Relaxed structures from a DFT study of Ge on P's site at the perfect screw dislocation in GaP (F-43m)

They can include metastable forms and reference structures, such as a clean host or a free molecule. Learned potentials proposed many of the starting structures, and made any amorphous part.

The defect in the dipole's cell (Ga288GeP287, charge -1), relaxed in r2SCAN:
576
Lattice="20.4179 -18.8984 1.9269 19.8643 18.8984 -1.9277 0 0 15.4207" pbc="T T T"
Ga 28.942 9.836 -0.94
P 13.309 8.983 -0.71
P 26.703 9.098 -0.731
Ga 13.305 6.624 -0.642
Ga 15.533 9.787 -0.569
Ga 24.449 13.035 -0.575
P 17.796 5.888 -0.48
P 24.479 5.945 -0.546
Ga 20.019 6.695 -0.467
P 20.007 9.058 -0.508
Ga 22.232 9.867 -0.548
P 15.531 12.148 -0.535
P 22.222 12.23 -0.489
Ga 17.75 12.958 -0.453
Ga 17.827 3.528 -0.34
P 17.73 15.317 -0.311
Ga 19.94 16.138 -0.285
Ga 39.154 0.388 0.023
P 19.871 18.493 -0.03
Ga 5.563 0.461 0.097
Ga 28.88 0.549 0.182
P 24.71 -3.533 0.38
Ga 13.574 -2.842 0.368
P 5.473 2.807 0.37
Ga 34.583 3.469 0.406
Ga 26.948 -2.703 0.494
P 32.368 2.631 0.558
Ga 7.698 3.557 0.61
Ga 11.347 -6.053 0.741
P 11.392 -3.734 0.662
P 7.7 5.926 0.714
P 29.221 -6.682 0.822
Ga 30.075 6.684 0.864
P 30.08 9.05 0.941
Ga 9.932 6.67 1.032
P 9.938 9.034 0.956
P 9.086 -6.7 1.07
Ga 31.436 -5.901 1.161
Ga 27.819 3.663 1.236
P 27.824 6 1.163
Ga 12.177 9.784 1.171
Ga 25.588 9.883 1.237
P 31.415 -3.509 1.256
P 12.236 2.678 1.297
P 14.438 5.856 1.329
P 25.588 12.252 1.307
Ga 16.664 6.656 1.425
Ga 23.365 6.729 1.39
P 16.656 9.018 1.375
P 23.357 9.093 1.364
Ga 18.88 9.825 1.421
Ga 14.402 12.934 1.378
P 4.553 -3.498 1.518
Ga 33.657 -2.808 1.526
Ga 6.765 -2.662 1.45
P 10.3 -0.552 1.503
P 25.609 2.819 1.532
Ga 14.453 3.494 1.472
P 21.141 5.919 1.468
P 18.869 12.186 1.469
Ga 21.089 12.996 1.463
P 18.948 2.742 1.623
Ga 21.167 3.555 1.605
P 21.057 15.355 1.615
P 33.524 -0.457 1.83
Ga 12.438 0.353 1.846
Ga 25.572 0.432 1.841
P 16.82 -0.434 1.95
P 23.387 -0.371 1.933
Ga 2.197 0.423 1.925
Ga 19.028 0.387 1.898
Ga 35.765 0.358 1.927
P 6.684 -0.323 2.004
P 19.224 -16.155 2.2
Ga 21.437 -15.335 2.216
P 21.338 -3.545 2.203
Ga 16.886 -2.791 2.19
Ga 23.558 -2.718 2.232
P 19.144 -6.715 2.35
P 14.671 -3.604 2.315
P 35.727 2.707 2.288
Ga 4.359 3.588 2.31
P 21.413 -12.977 2.35
Ga 16.933 -12.249 2.393
Ga 23.636 -12.171 2.424
P 16.929 -9.885 2.444
Ga 19.154 -9.076 2.397
Ga 14.681 -5.963 2.443
Ga 21.367 -5.902 2.354
P 14.708 -13.057 2.486
P 23.633 -9.81 2.453
P 25.863 -6.643 2.512
P 28.135 -3.515 2.546
Ga 10.195 -2.801 2.499
Ga 25.859 -9 2.584
P 8.823 2.886 2.623
Ga 31.205 3.484 2.618
Ga 12.455 -9.108 2.651
P 12.459 -6.752 2.666
Ga 28.108 -5.871 2.705
P 31.217 5.86 2.72
Ga 28.906 0.538 2.806
Ga 8.742 0.565 2.896
Ga 28.947 9.853 2.917
P 11.078 5.869 3.026
P 32.599 -6.758 3.083
Ga 7.962 -5.862 3.058
P 28.957 2.868 3.111
Ga 11.077 3.498 3.122
Ga 26.707 6.738 3.139
P 13.298 9.016 3.148
P 26.709 9.101 3.138
P 7.985 -3.485 3.219
Ga 13.307 6.65 3.216
Ga 30.328 -2.797 3.256
P 24.475 5.969 3.321
P 20.004 9.051 3.346
Ga 15.529 9.799 3.286
Ga 22.229 9.86 3.307
P 15.521 12.161 3.319
Ga 24.447 13.027 3.274
P 34.81 -3.605 3.432
Ga 24.498 3.608 3.435
P 17.788 5.877 3.374
Ga 20.013 6.689 3.387
P 22.221 12.222 3.364
Ga 17.743 12.966 3.403
Ga 3.405 -2.723 3.503
P 15.587 2.702 3.457
Ga 17.812 3.515 3.516
P 17.715 15.327 3.546
Ga 37.022 -2.791 3.555
P 22.285 2.78 3.554
Ga 19.928 16.145 3.574
P 26.835 -0.321 3.749
P 3.264 -0.377 3.834
P 36.963 -0.434 3.794
Ga 15.628 0.355 3.818
Ga 22.323 0.42 3.827
Ga 39.166 0.389 3.845
P 19.846 18.5 3.837
P 13.38 -0.46 3.918
P 20.132 -0.405 3.856
Ga 32.564 0.343 3.904
Ga 5.444 0.429 3.918
P 22.563 -16.121 4.121
P 18.007 -3.581 4.131
Ga 20.221 -2.76 4.102
Ga 18.084 -15.38 4.157
P 24.697 -3.497 4.228
Ga 13.523 -2.81 4.221
P 5.485 2.799 4.227
P 18.064 -13.017 4.3
Ga 20.287 -12.205 4.286
P 20.28 -9.843 4.327
P 22.5 -6.671 4.306
Ga 18.028 -5.94 4.272
Ga 26.912 -2.651 4.293
P 30.428 -0.553 4.259
Ga 34.586 3.49 4.278
P 24.758 -12.953 4.358
Ga 15.81 -9.11 4.388
Ga 22.507 -9.032 4.364
P 15.808 -6.75 4.356
Ga 24.728 -5.857 4.394
P 32.372 2.675 4.447
Ga 13.584 -12.272 4.458
Ga 26.983 -12.166 4.53
P 13.588 -9.913 4.529
P 26.984 -9.81 4.536
P 11.277 -3.509 4.497
Ga 7.689 3.673 4.506
Ga 11.297 -5.905 4.59
P 7.683 6.003 4.583
P 29.233 -6.713 4.687
Ga 30.069 6.665 4.71
Ga 29.222 -9.067 4.763
P 9.943 9.042 4.816
P 30.076 9.034 4.788
P 9.078 -6.674 4.932
Ga 9.938 6.681 4.888
Ga 31.49 -6.052 5.01
P 27.838 5.923 5.027
P 31.534 -3.735 5.091
Ga 27.838 3.546 5.122
Ga 12.179 9.789 5.06
Ga 25.577 9.889 5.091
P 12.223 2.629 5.18
P 14.432 5.839 5.181
P 16.655 9.014 5.225
P 23.35 9.095 5.224
P 25.573 12.248 5.166
Ga 14.404 12.929 5.249
Ga 6.784 -2.699 5.278
Ga 14.445 3.469 5.335
P 21.134 5.922 5.325
Ga 16.659 6.65 5.278
Ga 23.354 6.734 5.253
Ga 18.88 9.824 5.273
P 18.873 12.187 5.319
Ga 21.095 13 5.314
P 4.56 -3.512 5.366
Ga 33.712 -2.843 5.381
P 25.61 2.807 5.368
Ga 8.713 0.522 5.513
P 18.943 2.742 5.475
Ga 21.16 3.561 5.456
P 21.068 15.362 5.462
Ga 25.721 0.455 5.642
P 33.778 -0.487 5.702
P 16.808 -0.442 5.748
Ga 19.003 0.385 5.728
P 6.576 -0.373 5.792
P 23.49 -0.361 5.763
Ga 2.189 0.423 5.811
Ga 35.927 0.362 5.785
Ga 12.348 0.316 5.913
P 19.224 -16.156 6.049
Ga 16.875 -2.796 6.03
Ga 21.437 -15.34 6.066
P 14.663 -3.614 6.138
P 21.347 -3.536 6.066
Ga 23.566 -2.709 6.102
P 35.754 2.704 6.137
Ga 4.356 3.588 6.149
P 21.416 -12.98 6.203
P 19.15 -6.709 6.21
Ga 21.375 -5.896 6.213
Ga 16.936 -12.241 6.251
Ga 23.638 -12.172 6.279
P 16.933 -9.878 6.305
P 23.631 -9.812 6.307
Ga 19.158 -9.07 6.255
Ga 14.677 -5.973 6.283
P 14.713 -13.043 6.353
Ga 25.861 -9.019 6.434
P 25.854 -6.659 6.362
P 28.091 -3.516 6.359
P 8.819 2.76 6.413
Ga 12.449 -9.117 6.472
P 12.449 -6.756 6.462
Ga 28.088 -5.875 6.537
Ga 31.174 3.494 6.503
Ga 10.193 -2.895 6.566
P 30.44 -0.578 6.576
P 31.202 5.866 6.581
Ga 28.941 9.834 6.769
Ga 7.941 -5.875 6.926
Ga 30.337 -2.901 6.903
P 10.286 -0.571 6.907
P 11.067 5.86 6.876
P 32.596 -6.752 6.999
P 28.957 2.754 7.034
Ga 11.039 3.495 6.952
Ga 26.7 6.741 6.966
P 13.311 8.981 7.001
P 26.702 9.097 6.98
P 7.945 -3.512 7.105
Ga 13.306 6.623 7.069
Ga 15.535 9.786 7.141
Ga 24.448 13.036 7.136
P 17.793 5.889 7.231
P 24.478 5.946 7.165
Ga 20.016 6.698 7.245
P 20.005 9.06 7.204
Ga 22.229 9.872 7.165
P 15.534 12.146 7.175
P 22.22 12.234 7.223
P 34.808 -3.611 7.32
P 15.611 2.709 7.318
Ga 24.499 3.581 7.301
Ga 17.752 12.957 7.257
Ga 37.017 -2.793 7.427
Ga 3.42 -2.714 7.351
P 22.278 2.777 7.402
Ga 17.823 3.531 7.371
P 17.732 15.317 7.398
Ga 19.942 16.139 7.424
Ga 32.491 0.31 7.552
Ga 22.331 0.418 7.643
P 3.347 -0.365 7.692
P 20.117 -0.4 7.69
P 26.72 -0.376 7.658
P 36.961 -0.44 7.709
Ga 15.781 0.365 7.67
Ga 39.155 0.388 7.731
P 19.874 18.494 7.677
P 13.632 -0.487 7.755
Ga 5.563 0.461 7.807
P 22.557 -16.119 7.979
Ga 18.098 -15.37 8.012
P 17.991 -3.574 7.983
Ga 20.208 -2.755 7.954
Ga 28.859 0.514 7.954
Ga 20.292 -12.203 8.139
Ga 18.02 -5.935 8.126
P 24.704 -3.511 8.09
Ga 13.573 -2.844 8.078
P 5.474 2.807 8.08
Ga 34.582 3.468 8.117
P 18.071 -13.012 8.154
P 24.76 -12.95 8.215
P 20.284 -9.843 8.181
Ga 15.801 -9.104 8.245
Ga 22.509 -9.034 8.22
P 15.795 -6.741 8.212
P 22.501 -6.675 8.164
Ga 26.932 -2.697 8.185
Ga 13.572 -12.257 8.317
Ga 24.729 -5.869 8.252
P 32.364 2.629 8.274
Ga 7.699 3.556 8.319
Ga 26.98 -12.145 8.414
P 13.569 -9.886 8.385
P 26.985 -9.79 8.404
P 11.39 -3.736 8.371
P 7.7 5.925 8.423
P 29.224 -6.679 8.532
Ga 11.346 -6.054 8.451
Ga 29.228 -9.046 8.617
Ga 30.075 6.68 8.573
P 30.079 9.046 8.65
Ga 9.934 6.666 8.741
P 9.941 9.029 8.662
P 9.085 -6.702 8.78
Ga 31.443 -5.907 8.874
Ga 27.829 3.663 8.945
P 27.823 5.998 8.872
Ga 12.179 9.781 8.882
Ga 25.587 9.884 8.947
P 31.423 -3.516 8.97
P 12.236 2.677 9.008
P 14.437 5.856 9.041
P 25.588 12.252 9.017
Ga 16.663 6.656 9.137
Ga 23.362 6.731 9.099
P 16.656 9.018 9.087
P 23.356 9.094 9.073
Ga 18.879 9.825 9.133
Ga 14.405 12.931 9.088
P 4.552 -3.497 9.229
Ga 33.666 -2.81 9.238
Ga 6.765 -2.661 9.161
P 10.298 -0.553 9.211
P 25.623 2.797 9.222
Ga 14.452 3.493 9.183
P 21.139 5.92 9.178
P 18.869 12.186 9.181
Ga 21.088 12.998 9.175
P 18.945 2.742 9.332
Ga 21.163 3.556 9.316
P 21.057 15.356 9.326
P 33.533 -0.458 9.542
Ga 25.586 0.419 9.523
P 23.399 -0.377 9.62
Ga 2.199 0.424 9.634
Ga 12.436 0.352 9.556
Ga 19.019 0.387 9.606
Ga 35.774 0.359 9.637
P 16.813 -0.435 9.658
P 6.684 -0.323 9.715
P 19.224 -16.154 9.909
Ga 21.438 -15.334 9.926
P 21.335 -3.545 9.914
Ga 16.884 -2.791 9.9
P 14.669 -3.605 10.025
Ga 23.553 -2.722 9.956
P 35.73 2.707 9.997
Ga 4.36 3.588 10.02
P 21.414 -12.975 10.06
Ga 16.932 -12.25 10.103
Ga 23.637 -12.169 10.134
Ga 19.154 -9.076 10.107
P 19.145 -6.715 10.06
Ga 21.369 -5.902 10.066
P 14.706 -13.059 10.197
P 16.929 -9.886 10.155
P 23.636 -9.806 10.163
P 25.866 -6.637 10.225
Ga 14.68 -5.965 10.153
P 28.129 -3.483 10.25
Ga 10.194 -2.801 10.207
Ga 25.862 -8.997 10.295
P 8.823 2.885 10.334
Ga 31.213 3.491 10.334
Ga 12.453 -9.111 10.361
P 12.457 -6.754 10.376
Ga 28.109 -5.857 10.404
P 31.218 5.865 10.431
Ga 8.742 0.565 10.606
Ga 28.875 0.557 10.564
Ga 28.947 9.854 10.627
P 11.078 5.868 10.737
P 32.603 -6.762 10.795
Ga 7.961 -5.862 10.768
P 28.963 2.882 10.829
Ga 11.077 3.497 10.833
Ga 26.708 6.737 10.85
P 26.709 9.1 10.846
P 7.984 -3.485 10.928
Ga 13.307 6.649 10.928
P 13.298 9.015 10.86
Ga 30.34 -2.799 10.967
P 24.479 5.957 11.018
Ga 15.529 9.798 10.997
Ga 22.229 9.86 11.018
P 15.521 12.16 11.032
Ga 24.446 13.027 10.985
P 34.816 -3.608 11.144
Ga 24.504 3.596 11.141
P 17.788 5.877 11.085
Ga 20.013 6.688 11.098
P 20.004 9.051 11.057
P 22.221 12.222 11.075
Ga 17.743 12.966 11.115
Ga 3.405 -2.722 11.214
P 15.587 2.702 11.168
Ga 17.812 3.514 11.228
Ga 37.026 -2.792 11.265
P 22.286 2.777 11.258
P 17.716 15.327 11.258
Ga 19.928 16.145 11.286
P 26.814 -0.319 11.422
P 3.264 -0.376 11.544
P 36.973 -0.434 11.501
Ga 15.627 0.355 11.53
Ga 22.324 0.417 11.529
P 19.846 18.5 11.549
P 13.379 -0.459 11.63
P 20.132 -0.407 11.551
Ga 5.444 0.429 11.629
Ga 32.586 0.356 11.612
Ga 39.173 0.389 11.553
P 22.564 -16.121 11.83
P 18.006 -3.581 11.84
Ga 20.221 -2.76 11.816
Ga 18.087 -15.379 11.866
P 24.698 -3.494 11.944
Ga 13.522 -2.809 11.932
P 5.485 2.799 11.937
P 18.065 -13.017 12.009
Ga 20.288 -12.204 11.996
P 20.281 -9.842 12.037
P 22.501 -6.67 12.018
Ga 18.028 -5.939 11.982
Ga 26.913 -2.653 12.025
P 30.452 -0.551 11.956
Ga 34.595 3.495 11.987
P 24.758 -12.953 12.067
Ga 15.81 -9.109 12.099
Ga 22.508 -9.032 12.075
P 15.808 -6.749 12.065
Ga 24.73 -5.856 12.111
Ga 13.586 -12.27 12.169
Ga 26.983 -12.166 12.239
P 13.588 -9.911 12.239
P 26.984 -9.811 12.245
P 11.275 -3.508 12.207
P 32.383 2.685 12.159
Ga 7.688 3.673 12.216
Ga 11.297 -5.904 12.3
P 7.683 6.003 12.293
P 29.235 -6.717 12.382
Ga 30.071 6.672 12.422
Ga 29.224 -9.069 12.464
P 9.941 9.044 12.524
P 30.077 9.04 12.498
P 9.078 -6.674 12.642
Ga 9.937 6.683 12.597
Ga 31.489 -6.053 12.718
P 27.84 5.928 12.737
P 31.535 -3.735 12.803
Ga 27.838 3.551 12.846
Ga 12.177 9.791 12.77
Ga 25.578 9.888 12.801
P 12.224 2.63 12.892
P 14.432 5.839 12.892
P 16.655 9.014 12.936
P 23.352 9.088 12.93
P 25.573 12.247 12.876
Ga 6.784 -2.698 12.989
Ga 14.446 3.469 13.046
P 21.137 5.919 13.033
Ga 16.66 6.649 12.99
Ga 23.36 6.724 12.958
Ga 18.88 9.823 12.984
P 18.872 12.187 13.03
Ga 14.401 12.931 12.959
Ga 21.095 13 13.025
P 4.56 -3.512 13.077
Ga 33.716 -2.842 13.089
P 25.607 2.815 13.067
Ga 8.714 0.522 13.224
P 18.947 2.741 13.184
Ga 21.166 3.557 13.167
P 21.068 15.361 13.173
Ga 25.708 0.466 13.344
P 33.797 -0.486 13.404
Ga 19.014 0.384 13.435
P 6.576 -0.372 13.503
P 16.815 -0.441 13.456
P 23.473 -0.359 13.454
Ga 2.189 0.423 13.522
Ga 35.941 0.364 13.491
Ga 12.35 0.317 13.626
Ga 16.877 -2.795 13.741
P 19.225 -16.156 13.759
Ga 21.438 -15.34 13.776
P 14.664 -3.612 13.848
P 21.35 -3.536 13.777
Ga 23.571 -2.705 13.825
P 35.759 2.705 13.847
P 21.415 -12.981 13.913
P 19.149 -6.709 13.919
Ga 21.373 -5.895 13.925
Ga 4.356 3.588 13.86
Ga 16.939 -12.239 13.961
Ga 23.638 -12.173 13.989
P 16.934 -9.876 14.015
P 23.63 -9.815 14.017
Ga 19.158 -9.069 13.965
Ga 14.678 -5.971 13.993
P 14.716 -13.039 14.063
Ga 25.859 -9.021 14.143
P 25.854 -6.663 14.075
P 28.088 -3.543 14.072
P 8.819 2.761 14.124
Ga 12.45 -9.113 14.182
P 12.45 -6.752 14.171
Ga 28.094 -5.888 14.236
Ga 31.191 3.524 14.212
Ga 10.194 -2.894 14.277
P 30.466 -0.572 14.257
P 31.216 5.889 14.291
Ga 7.942 -5.875 14.636
Ga 30.323 -2.895 14.605
P 10.287 -0.57 14.62
P 11.065 5.863 14.587
P 32.593 -6.751 14.71
P 28.99 2.792 14.743
Ga 11.038 3.498 14.663
Ga 26.7 6.742 14.678
P 7.945 -3.511 14.816
P 34.806 -3.61 15.031
P 15.614 2.708 15.029
Ga 24.504 3.579 15.014
Ga 37.015 -2.793 15.138
Ga 3.419 -2.715 15.063
P 22.282 2.775 15.113
Ga 32.506 0.315 15.246
P 3.346 -0.365 15.404
P 20.124 -0.399 15.401
Ge 26.719 -0.37 15.364
P 36.961 -0.439 15.422
Ga 15.789 0.365 15.38
Ga 22.343 0.415 15.355
P 13.637 -0.486 15.467
P 22.557 -16.119 15.69
Ga 18.1 -15.37 15.723
P 17.993 -3.572 15.693
Ga 20.211 -2.754 15.665
Ga 20.291 -12.206 15.849
Ga 18.021 -5.932 15.836
P 18.071 -13.013 15.864
P 24.759 -12.951 15.926
P 20.28 -9.848 15.891
Ga 22.503 -9.042 15.93
P 15.797 -6.736 15.922
P 22.491 -6.689 15.873
Ga 13.582 -12.243 16.028
Ga 15.805 -9.098 15.955
Ga 24.713 -5.875 15.962
Ga 26.98 -12.145 16.124
P 13.574 -9.876 16.095
P 26.984 -9.792 16.114
Ga 29.227 -9.046 16.327
